Relaxed structures: Si0.40625Ge0.59375/Si0.59375Ge0.40625 on Si0.5Ge0.5(001)

Each layer is strained to the substrate's lattice, and an alloy is one quasirandom cell.

A superlattice of the two layers (Ge47Si49), relaxed in r2SCAN:
96
Lattice="7.8362 0 0 0 7.8362 0 0 0 33.1562" pbc="T T T"
Ge 7.831 3.922 0.643
Si 3.898 0.023 0.684
Si 3.921 3.896 0.663
Si 0.02 7.833 0.654
Ge 5.882 0.024 2.044
Ge 1.983 3.923 2.047
Si 1.955 7.833 2.013
Ge 5.852 3.892 2.07
Ge 1.953 1.921 3.43
Ge 1.986 5.916 3.445
Si 5.882 1.952 3.456
Ge 5.851 5.882 3.483
Ge 3.941 1.944 4.839
Ge 7.812 1.949 4.857
Ge 0.014 5.886 4.874
Si 3.905 5.891 4.864
Ge 3.89 3.939 6.245
Ge 7.832 0.002 6.322
Ge 0.028 3.914 6.292
Ge 3.92 7.812 6.277
Si 1.976 0.024 7.671
Si 1.973 3.893 7.676
Ge 5.863 3.949 7.684
Si 5.858 7.808 7.678
Si 1.994 1.954 9.026
Ge 1.989 5.881 9.031
Ge 5.842 1.924 9.055
Si 5.845 5.912 9.062
Ge 0.036 1.923 10.418
Si 3.885 1.951 10.435
Si 3.936 5.887 10.44
Ge 7.813 5.915 10.426
Si 0.027 0.001 11.845
Si 3.891 0.004 11.783
Si 3.921 3.915 11.753
Ge 7.83 3.918 11.81
Ge 5.857 0.028 13.178
Ge 2.002 3.928 13.173
Ge 5.831 3.889 13.197
Si 1.979 7.829 13.166
Ge 1.979 1.933 14.565
Si 5.857 1.955 14.591
Ge 2.004 5.907 14.592
Ge 5.836 5.88 14.607
Ge 3.942 1.971 16.013
Ge 7.812 1.955 15.956
Ge 0.006 5.882 15.982
Si 3.914 5.866 16.026
Ge 7.831 0.007 17.416
Ge 0.003 3.912 17.402
Si 3.915 3.943 17.386
Ge 3.923 7.809 17.425
Si 5.849 3.944 18.746
Si 1.955 0.005 18.794
Si 1.989 3.914 18.757
Si 5.881 7.813 18.802
Si 1.968 1.969 20.116
Ge 5.867 1.977 20.137
Si 1.942 5.868 20.092
Si 5.894 5.86 20.123
Si 0.014 5.84 21.45
Si 0.036 1.994 21.474
Si 3.881 1.965 21.5
Ge 3.904 5.871 21.486
Si 3.902 0.027 22.834
Si 0.042 3.924 22.831
Ge 0.016 7.828 22.808
Si 3.879 3.891 22.856
Ge 5.85 0.004 24.204
Si 1.956 3.916 24.228
Ge 5.882 3.912 24.172
Ge 1.986 0.001 24.259
Si 1.939 1.994 25.608
Ge 5.901 1.969 25.629
Si 1.991 5.841 25.6
Ge 5.843 5.864 25.62
Si 0.033 1.967 26.983
Ge 3.887 1.999 27.01
Si 3.883 5.837 27.002
Ge 0.035 5.871 26.973
Ge 0.021 0.027 28.38
Ge 0.012 3.893 28.396
Si 3.906 3.947 28.411
Ge 3.898 7.805 28.378
Si 5.859 3.939 29.744
Si 5.876 7.816 29.729
Si 1.961 0.002 29.786
Si 1.978 3.918 29.78
Ge 5.865 1.95 31.106
Si 1.971 1.958 31.118
Si 1.938 5.879 31.103
Si 5.9 5.887 31.08
Si 7.831 5.904 32.441
Si 0.024 1.934 32.456
Si 3.894 1.953 32.489
Ge 3.925 5.884 32.464
